Relaxed point defects in Y2Mo3O12 (Pba2)

Each is one defect in a periodic cell, named by the atoms that it adds and removes. Nearby atoms may have rearranged, and its site needn't be the most stable one. Unless it was free, the lattice is the bulk crystal's, which may come from another functional.

Ba in place of one Y atom (BaMo12O48Y7, charge +1), loosely relaxed in HSE06:
68
Lattice="10.3194 0 0 0 10.3525 0 0 0 10.6012" pbc="T T T"
Y 4.852 2.994 0.058
O 8.493 3.182 0.104
O 6.319 1.156 0.167
O 9.141 6.283 0.174
O 4.102 9.095 0.176
O 8.98 10.33 0.362
O 3.794 5.037 0.492
O 1.714 7.048 0.52
O 0.921 4.378 0.594
O 6.605 5.261 0.551
O 6.767 8.658 0.571
O 3.378 1.492 0.815
Mo 8.287 4.965 0.845
O 1.441 9.888 0.81
Mo 7.307 10.268 0.955
Mo 2.147 5.477 1.102
Mo 3.138 10.138 1.17
O 5.407 3.038 2.203
O 4.871 7.212 2.262
O 10.004 8.239 2.274
O 8.535 4.884 2.532
O 0.088 2.079 2.562
O 7.254 0.106 2.685
O 2.112 5.54 2.831
O 3.434 9.936 2.855
Mo 5.191 3.026 3.936
Mo 5.261 7.32 3.957
Mo 10.279 8.22 3.99
O 6.863 6.675 4.202
Mo 0.058 2.165 4.263
O 3.646 3.69 4.31
O 1.498 8.878 4.443
O 10.261 6.517 4.529
O 5.294 9.002 4.546
O 5.281 1.349 4.574
O 6.491 3.955 4.612
O 8.846 1.521 4.817
O 0.091 3.901 4.762
O 8.974 9.078 4.751
O 1.474 1.325 4.854
Y 8.411 5.196 4.926
O 4.035 6.475 4.852
Y 7.165 0.032 5.048
Y 2.017 5.329 5.048
Y 3.301 10.295 5.08
O 3.573 1.405 6.744
O 2.309 3.996 6.733
O 8.369 6.518 6.701
O 8.036 3.882 6.769
O 1.725 6.68 6.803
O 3.342 8.976 6.826
O 6.975 8.985 6.791
O 7.259 1.315 7.233
Mo 2.516 2.5 7.603
Mo 7.693 7.729 7.764
O 0.971 1.795 7.896
Mo 2.537 7.813 7.852
Mo 7.49 2.829 7.984
O 6.031 3.392 8.725
O 6.499 6.988 8.807
O 8.934 8.395 8.785
O 3.695 6.983 8.868
O 1.362 8.622 8.856
O 3.161 2.868 9.212
O 8.874 3.104 9.332
Ba 0.631 1.888 10.551
Y 5.152 7.093 10.569
Y 10.247 8.39 10.597

Ba in place of one Y atom (BaMo12O48Y7, atomic moments summing to 0.9 μB), loosely relaxed in HSE06:
68
Lattice="10.3194 0 0 0 10.3525 0 0 0 10.6012" pbc="T T T"
Y 10.248 8.377 0.055
Y 5.192 3.224 0.22
O 8.415 3.628 0.217
O 4.06 9.272 0.171
O 1.079 4.418 0.276
O 6.327 1.184 0.43
O 9.137 6.402 0.409
O 3.814 5.122 0.499
O 6.66 8.63 0.48
O 8.918 10.238 0.487
O 3.443 1.758 0.557
O 6.409 5.424 0.619
O 1.774 7.128 0.627
O 1.409 10.104 0.601
Mo 3.084 0.087 1.004
Mo 8.118 5.125 1.017
Mo 7.245 10.166 1.032
Mo 2.151 5.486 1.068
O 4.766 7.278 2.288
O 5.491 3.307 2.396
O 10.038 8.303 2.351
O 0.258 1.998 2.581
O 8.357 4.88 2.733
O 3.291 10.306 2.722
O 1.994 5.317 2.795
O 7.208 10.132 2.771
Mo 5.165 7.286 3.977
Mo 5.151 3.033 4.08
Mo 0.013 8.186 4.051
O 6.772 6.675 4.237
Mo 0.027 2.096 4.268
O 5.278 1.283 4.363
O 3.528 3.548 4.4
O 1.618 8.752 4.417
O 10.233 6.47 4.548
O 5.135 8.959 4.616
O 8.747 1.509 4.672
O 0.093 3.826 4.756
O 3.973 6.342 4.817
O 9.098 9.095 4.871
O 1.317 1.194 5.033
O 6.341 3.93 4.986
Y 8.364 5.124 4.984
Y 1.955 5.211 5.038
Y 3.253 10.319 4.974
Y 7.117 10.285 5.005
O 3.769 1.537 6.519
O 6.746 1.464 6.679
O 8.274 6.474 6.741
O 1.742 6.669 6.715
O 8.455 3.727 6.791
O 2.252 3.928 6.836
O 6.997 9.014 6.825
O 3.171 9.129 6.841
Mo 7.6 2.544 7.71
Mo 3.013 2.599 7.661
Mo 7.624 7.705 7.804
Mo 2.439 7.854 7.793
O 8.754 1.625 8.54
O 1.82 1.726 8.511
O 4.261 3.217 8.806
O 6.34 7.02 8.764
O 3.606 7.082 8.833
O 1.191 8.517 8.801
O 6.452 3.401 8.937
O 8.843 8.308 8.882
Ba 0.162 2.016 10.511
Y 5.016 7.162 10.57

Ba in place of one Y atom (BaMo12O48Y7, charge -1), loosely relaxed in HSE06:
68
Lattice="10.3194 0 0 0 10.3525 0 0 0 10.6012" pbc="T T T"
Y 5.209 3.194 0.026
Y 10.232 8.355 0.059
O 1.12 4.392 0.27
O 9.175 6.343 0.308
O 4.112 9.221 0.263
O 6.305 1.1 0.372
O 3.444 1.695 0.516
O 8.544 3.543 0.521
O 3.845 5.144 0.509
O 6.449 5.33 0.503
O 6.739 8.556 0.521
O 8.935 10.239 0.534
O 1.773 7.118 0.604
O 1.428 10.045 0.612
Mo 3.097 0.052 1.033
Mo 8.146 5.124 1.034
Mo 7.249 10.138 1.037
Mo 2.171 5.482 1.058
O 5.44 3.233 2.268
O 4.859 7.228 2.336
O 10.018 8.257 2.354
O 0.342 1.95 2.567
O 3.27 0.002 2.761
O 8.3 5.149 2.771
O 1.996 5.351 2.789
O 7.17 10.157 2.773
Mo 5.144 3.045 3.973
Mo 5.164 7.313 4.047
Mo 0.004 8.205 4.061
Mo 0.028 2.112 4.235
O 5.265 1.312 4.345
O 3.535 3.591 4.339
O 6.761 6.755 4.419
O 1.595 8.809 4.413
O 8.738 1.526 4.576
O 0.062 3.86 4.65
O 10.255 6.508 4.617
O 5.088 9.003 4.625
O 6.363 3.963 4.814
O 3.954 6.374 4.869
O 9.088 9.124 4.864
Y 3.247 0.041 5.02
Y 8.365 5.146 5.038
Y 1.944 5.212 5.034
Y 7.096 10.332 5.029
O 1.288 1.235 5.079
O 3.769 1.595 6.529
O 6.806 1.412 6.682
O 1.787 6.667 6.737
O 8.448 3.763 6.761
O 2.035 3.89 6.772
O 8.344 6.508 6.795
O 6.965 8.975 6.797
O 3.155 9.154 6.86
Mo 2.84 2.587 7.636
Mo 7.676 2.516 7.723
Mo 7.629 7.726 7.819
Mo 2.453 7.863 7.813
O 1.679 1.582 8.395
O 8.901 1.618 8.512
O 6.35 7.022 8.769
O 1.177 8.492 8.808
O 6.612 3.228 8.93
O 3.878 3.277 8.868
O 3.639 7.125 8.857
O 8.812 8.396 8.901
Ba 0.215 1.977 10.491
Y 5.063 7.125 10.6
